Relaxed structures from a DFT study of these cases:
- the reaction Mo(CO)* + CO(g) → Mo(CO)2* at the added Mo atom (originally bonded to 4 Mo) on Mo(110) with an adatom
- the added Mo atom (originally bonded to 4 Mo) carrying 1 CO on Mo(110) with an adatom
- the added Mo atom (originally bonded to 4 Mo) carrying 2 CO on Mo(110) with an adatom

They can include metastable forms and reference structures, such as a clean host or a free molecule. Learned potentials proposed many of the starting structures, and made any amorphous part.

A slab (2 C, 76 Mo and 2 O atoms), relaxed in r2SCAN+rVV10 with the first 25 atoms held:
80
Lattice="15.7201 0 0 7.8601 11.1158 0 0 0 25" pbc="T T F"
Mo 0 0 6
Mo 3.144 0 6
Mo 6.288 0 6
Mo 9.432 0 6
Mo 12.576 0 6
Mo 1.572 2.223 6
Mo 4.716 2.223 6
Mo 7.86 2.223 6
Mo 11.004 2.223 6
Mo 14.148 2.223 6
Mo 3.144 4.446 6
Mo 6.288 4.446 6
Mo 9.432 4.446 6
Mo 12.576 4.446 6
Mo 15.72 4.446 6
Mo 4.716 6.67 6
Mo 7.86 6.67 6
Mo 11.004 6.67 6
Mo 14.148 6.67 6
Mo 17.292 6.67 6
Mo 6.288 8.893 6
Mo 9.432 8.893 6
Mo 12.576 8.893 6
Mo 15.72 8.893 6
Mo 18.864 8.893 6
Mo 4.712 0.003 8.136
Mo 11.015 0.001 8.144
Mo 6.285 2.214 8.145
Mo 9.418 2.218 8.121
Mo 12.585 2.217 8.139
Mo 15.748 2.213 8.116
Mo 4.71 4.44 8.15
Mo 14.193 4.429 8.123
Mo 7.833 4.452 8.124
Mo 11.007 4.454 8.112
Mo 6.272 6.66 8.121
Mo 9.418 6.669 8.15
Mo 12.589 6.68 8.126
Mo 15.723 6.679 8.143
Mo 10.984 8.902 8.149
Mo 14.144 8.901 8.131
Mo 17.296 8.895 8.142
Mo 9.427 11.104 8.143
Mo 15.724 11.111 8.131
Mo 14.157 0.004 8.164
Mo 3.151 2.224 8.151
Mo 17.303 4.452 8.15
Mo 18.863 6.668 8.151
Mo 7.855 8.871 8.176
Mo 20.447 8.899 8.151
Mo 6.281 -0.001 10.301
Mo 12.565 0.021 10.339
Mo 4.706 2.2 10.292
Mo 7.846 2.17 10.277
Mo 10.96 2.199 10.321
Mo 17.254 2.206 10.272
Mo 9.414 4.39 10.334
Mo 6.3 4.459 10.261
Mo 12.575 4.491 10.295
Mo 15.708 4.46 10.26
Mo 18.865 4.451 10.288
Mo 4.741 6.671 10.282
Mo 11.088 6.7 10.314
Mo 14.173 6.717 10.27
Mo 17.312 6.68 10.3
Mo 12.595 8.926 10.283
Mo 15.731 8.898 10.292
Mo 18.874 8.894 10.287
Mo 21.993 8.909 10.287
Mo 7.858 11.068 10.298
Mo 10.999 11.109 10.294
Mo 17.287 11.088 10.291
Mo 14.107 2.26 10.409
Mo 7.887 6.634 10.381
Mo 9.436 8.916 10.386
C 12.606 2.626 11.781
C 9.81 6.052 11.922
O 9.111 7.175 12.059
Mo 11.017 4.464 12.23
O 12.144 2.901 12.962

A slab (2 C, 76 Mo and 2 O atoms), relaxed in r2SCAN+rVV10 with the first 25 atoms held:
80
Lattice="15.7201 0 0 7.8601 11.1158 0 0 0 25" pbc="T T F"
Mo 0 0 6
Mo 3.144 0 6
Mo 6.288 0 6
Mo 9.432 0 6
Mo 12.576 0 6
Mo 1.572 2.223 6
Mo 4.716 2.223 6
Mo 7.86 2.223 6
Mo 11.004 2.223 6
Mo 14.148 2.223 6
Mo 3.144 4.446 6
Mo 6.288 4.446 6
Mo 9.432 4.446 6
Mo 12.576 4.446 6
Mo 15.72 4.446 6
Mo 4.716 6.67 6
Mo 7.86 6.67 6
Mo 11.004 6.67 6
Mo 14.148 6.67 6
Mo 17.292 6.67 6
Mo 6.288 8.893 6
Mo 9.432 8.893 6
Mo 12.576 8.893 6
Mo 15.72 8.893 6
Mo 18.864 8.893 6
Mo 4.718 0.001 8.133
Mo 14.149 0 8.134
Mo 3.135 2.226 8.144
Mo 6.259 2.212 8.1
Mo 9.429 2.217 8.127
Mo 12.592 2.223 8.134
Mo 15.721 2.225 8.143
Mo 7.814 4.447 8.127
Mo 14.169 4.448 8.125
Mo 4.698 4.45 8.145
Mo 11.018 4.455 8.137
Mo 6.267 6.672 8.11
Mo 12.598 6.674 8.134
Mo 15.722 6.672 8.146
Mo 14.148 8.894 8.138
Mo 17.289 8.897 8.15
Mo 20.441 8.892 8.141
Mo 9.427 11.113 8.137
Mo 18.866 11.112 8.141
Mo 7.86 -0.001 8.157
Mo 17.296 4.447 8.154
Mo 9.422 6.659 8.153
Mo 18.86 6.669 8.15
Mo 7.858 8.875 8.166
Mo 11.003 8.895 8.151
Mo 6.285 4.468 10.238
Mo 3.142 0.011 10.297
Mo 15.721 0.007 10.306
Mo 1.57 2.211 10.289
Mo 4.738 2.208 10.268
Mo 11.057 2.189 10.303
Mo 14.145 2.208 10.274
Mo 9.38 4.397 10.315
Mo 15.688 4.453 10.276
Mo 18.858 4.453 10.289
Mo 11.043 6.719 10.346
Mo 14.149 6.691 10.282
Mo 17.298 6.676 10.3
Mo 20.437 6.687 10.284
Mo 12.582 8.905 10.295
Mo 15.732 8.895 10.298
Mo 18.864 8.898 10.284
Mo 22.006 8.895 10.277
Mo 9.44 8.986 10.306
Mo 14.15 11.106 10.292
Mo 17.311 11.112 10.326
Mo 20.451 11.103 10.293
Mo 7.864 2.2 10.375
Mo 12.529 4.462 10.389
Mo 7.909 6.673 10.448
C 9.388 2.481 11.763
C 9.67 6.111 11.852
Mo 10.683 4.36 12.269
O 8.648 6.724 12.396
O 9.868 2.607 12.97

A slab (2 C, 76 Mo and 2 O atoms), relaxed in r2SCAN+rVV10 with the first 25 atoms held:
80
Lattice="15.7201 0 0 7.8601 11.1158 0 0 0 25" pbc="T T F"
Mo 0 0 6
Mo 3.144 0 6
Mo 6.288 0 6
Mo 9.432 0 6
Mo 12.576 0 6
Mo 1.572 2.223 6
Mo 4.716 2.223 6
Mo 7.86 2.223 6
Mo 11.004 2.223 6
Mo 14.148 2.223 6
Mo 3.144 4.446 6
Mo 6.288 4.446 6
Mo 9.432 4.446 6
Mo 12.576 4.446 6
Mo 15.72 4.446 6
Mo 4.716 6.67 6
Mo 7.86 6.67 6
Mo 11.004 6.67 6
Mo 14.148 6.67 6
Mo 17.292 6.67 6
Mo 6.288 8.893 6
Mo 9.432 8.893 6
Mo 12.576 8.893 6
Mo 15.72 8.893 6
Mo 18.864 8.893 6
Mo 7.858 0 8.139
Mo 11.003 0.004 8.145
Mo 3.156 2.221 8.149
Mo 9.422 2.226 8.149
Mo 12.577 2.227 8.143
Mo 15.748 2.21 8.105
Mo 7.831 4.44 8.123
Mo 14.195 4.438 8.12
Mo 17.311 4.442 8.144
Mo 10.99 4.454 8.133
Mo 6.278 6.671 8.146
Mo 9.391 6.673 8.115
Mo 12.587 6.667 8.135
Mo 15.74 6.67 8.111
Mo 18.866 6.667 8.149
Mo 7.854 8.898 8.136
Mo 11.006 8.901 8.15
Mo 17.29 8.896 8.141
Mo 9.432 11.114 8.134
Mo 14.146 0.002 8.156
Mo 6.287 2.221 8.15
Mo 4.711 4.445 8.155
Mo 14.147 8.88 8.165
Mo 20.436 8.898 8.151
Mo 12.579 11.096 8.151
Mo 15.729 4.465 10.244
Mo 9.426 0.004 10.291
Mo 4.718 2.203 10.284
Mo 7.866 2.217 10.281
Mo 10.975 2.221 10.328
Mo 17.271 2.205 10.273
Mo 3.152 4.444 10.29
Mo 6.316 4.45 10.282
Mo 12.643 4.453 10.341
Mo 7.836 6.692 10.267
Mo 10.891 6.713 10.264
Mo 14.135 6.676 10.347
Mo 17.29 6.681 10.276
Mo 20.427 6.67 10.298
Mo 9.416 8.924 10.298
Mo 15.747 8.912 10.282
Mo 18.868 8.895 10.289
Mo 21.995 8.892 10.302
Mo 11.012 11.093 10.295
Mo 14.145 11.057 10.304
Mo 20.422 11.101 10.308
Mo 23.575 11.113 10.289
Mo 14.131 2.213 10.396
Mo 9.469 4.46 10.388
Mo 12.595 8.917 10.43
C 12.665 2.609 11.805
C 12.246 6.259 11.789
O 13.083 7.25 12.113
Mo 11.355 4.47 12.285
O 12.129 2.699 12.99

A slab (2 C, 76 Mo and 2 O atoms), relaxed in r2SCAN+rVV10 with the first 25 atoms held:
80
Lattice="15.7201 0 0 7.8601 11.1158 0 0 0 25" pbc="T T F"
Mo 0 0 6
Mo 3.144 0 6
Mo 6.288 0 6
Mo 9.432 0 6
Mo 12.576 0 6
Mo 1.572 2.223 6
Mo 4.716 2.223 6
Mo 7.86 2.223 6
Mo 11.004 2.223 6
Mo 14.148 2.223 6
Mo 3.144 4.446 6
Mo 6.288 4.446 6
Mo 9.432 4.446 6
Mo 12.576 4.446 6
Mo 15.72 4.446 6
Mo 4.716 6.67 6
Mo 7.86 6.67 6
Mo 11.004 6.67 6
Mo 14.148 6.67 6
Mo 17.292 6.67 6
Mo 6.288 8.893 6
Mo 9.432 8.893 6
Mo 12.576 8.893 6
Mo 15.72 8.893 6
Mo 18.864 8.893 6
Mo 4.716 -0.001 8.134
Mo 11.006 0.003 8.145
Mo 14.151 0 8.138
Mo 3.132 2.221 8.15
Mo 6.26 2.21 8.106
Mo 9.431 2.227 8.143
Mo 12.587 2.226 8.15
Mo 4.697 4.442 8.144
Mo 7.813 4.437 8.121
Mo 14.177 4.44 8.123
Mo 11.018 4.454 8.134
Mo 6.268 6.67 8.111
Mo 9.42 6.668 8.133
Mo 12.617 6.672 8.115
Mo 15.73 6.671 8.146
Mo 18.862 6.667 8.148
Mo 11.002 8.901 8.15
Mo 14.154 8.898 8.136
Mo 20.439 8.896 8.141
Mo 7.862 0.002 8.155
Mo 15.722 2.221 8.151
Mo 17.297 4.445 8.155
Mo 7.861 8.88 8.166
Mo 17.292 8.898 8.15
Mo 9.429 11.096 8.151
Mo 6.28 4.466 10.244
Mo 6.292 -0.001 10.288
Mo 12.582 0.004 10.29
Mo 1.57 2.203 10.284
Mo 4.738 2.204 10.273
Mo 11.033 2.222 10.328
Mo 14.142 2.217 10.282
Mo 18.857 4.444 10.29
Mo 9.365 4.453 10.344
Mo 15.692 4.45 10.282
Mo 7.875 6.675 10.347
Mo 11.116 6.715 10.261
Mo 14.172 6.693 10.266
Mo 17.302 6.671 10.299
Mo 20.438 6.682 10.276
Mo 12.592 8.925 10.298
Mo 15.733 8.891 10.303
Mo 18.861 8.893 10.289
Mo 21.981 8.912 10.283
Mo 7.863 11.058 10.303
Mo 10.996 11.092 10.295
Mo 17.306 11.098 10.306
Mo 7.878 2.213 10.398
Mo 12.537 4.46 10.389
Mo 9.413 8.917 10.429
C 9.339 2.614 11.81
C 9.759 6.261 11.782
O 8.925 7.25 12.116
Mo 10.655 4.474 12.285
O 9.884 2.699 12.99

A slab (2 C, 76 Mo and 2 O atoms), relaxed in r2SCAN+rVV10 with the first 25 atoms held:
80
Lattice="15.7201 0 0 7.8601 11.1158 0 0 0 25" pbc="T T F"
Mo 0 0 6
Mo 3.144 0 6
Mo 6.288 0 6
Mo 9.432 0 6
Mo 12.576 0 6
Mo 1.572 2.223 6
Mo 4.716 2.223 6
Mo 7.86 2.223 6
Mo 11.004 2.223 6
Mo 14.148 2.223 6
Mo 3.144 4.446 6
Mo 6.288 4.446 6
Mo 9.432 4.446 6
Mo 12.576 4.446 6
Mo 15.72 4.446 6
Mo 4.716 6.67 6
Mo 7.86 6.67 6
Mo 11.004 6.67 6
Mo 14.148 6.67 6
Mo 17.292 6.67 6
Mo 6.288 8.893 6
Mo 9.432 8.893 6
Mo 12.576 8.893 6
Mo 15.72 8.893 6
Mo 18.864 8.893 6
Mo 4.714 0.002 8.139
Mo 6.282 2.214 8.145
Mo 9.417 2.218 8.128
Mo 12.595 2.225 8.147
Mo 15.739 2.224 8.128
Mo 11.004 4.447 8.109
Mo 14.193 4.437 8.119
Mo 7.816 4.455 8.119
Mo 17.305 4.452 8.15
Mo 6.27 6.668 8.126
Mo 9.414 6.667 8.147
Mo 12.593 6.675 8.128
Mo 15.726 6.679 8.144
Mo 14.143 8.9 8.131
Mo 17.296 8.891 8.137
Mo 20.441 8.906 8.143
Mo 9.428 11.104 8.143
Mo 15.724 11.108 8.131
Mo 14.157 0.019 8.171
Mo 3.144 2.224 8.153
Mo 4.703 4.44 8.152
Mo 18.864 6.669 8.153
Mo 7.852 8.874 8.169
Mo 10.988 8.899 8.152
Mo 18.881 11.109 8.153
Mo 3.14 -0.001 10.297
Mo 6.28 0.002 10.297
Mo 4.697 2.201 10.299
Mo 7.832 2.178 10.275
Mo 10.922 2.209 10.308
Mo 17.265 2.202 10.276
Mo 9.396 4.401 10.324
Mo 15.711 4.438 10.254
Mo 18.862 4.446 10.285
Mo 6.298 4.455 10.254
Mo 12.612 4.491 10.322
Mo 4.745 6.691 10.274
Mo 11.087 6.685 10.307
Mo 14.177 6.717 10.275
Mo 17.31 6.692 10.298
Mo 12.588 8.928 10.281
Mo 15.728 8.892 10.297
Mo 18.868 8.895 10.296
Mo 21.984 8.957 10.292
Mo 7.885 11.053 10.292
Mo 17.279 11.081 10.281
Mo 14.122 2.26 10.387
Mo 7.886 6.632 10.387
Mo 9.425 8.916 10.388
Mo 20.443 11.093 10.389
C 12.268 2.806 11.894
C 9.741 6.089 11.891
O 12.938 1.655 12.038
O 9.068 7.239 12.038
Mo 11.006 4.447 12.172

A molecule (2 C, 1 Mo and 2 O atoms), relaxed in r2SCAN+rVV10:
5
pbc="F F F"
Mo -0.52 -0.952 -0.949
C -1.216 0.316 0.231
O -1.622 1.119 0.979
C 1.16 -0.419 -0.333
O 2.198 -0.064 0.072

A molecule (2 C, 1 Mo and 2 O atoms, net moment 4 μB), relaxed in r2SCAN+rVV10:
5
pbc="F F F"
Mo 0.028 -0.014 0.017
C 1.255 1.335 -0.972
O 1.927 2.085 -1.522
C -1.248 -1.338 0.976
O -1.962 -2.068 1.5
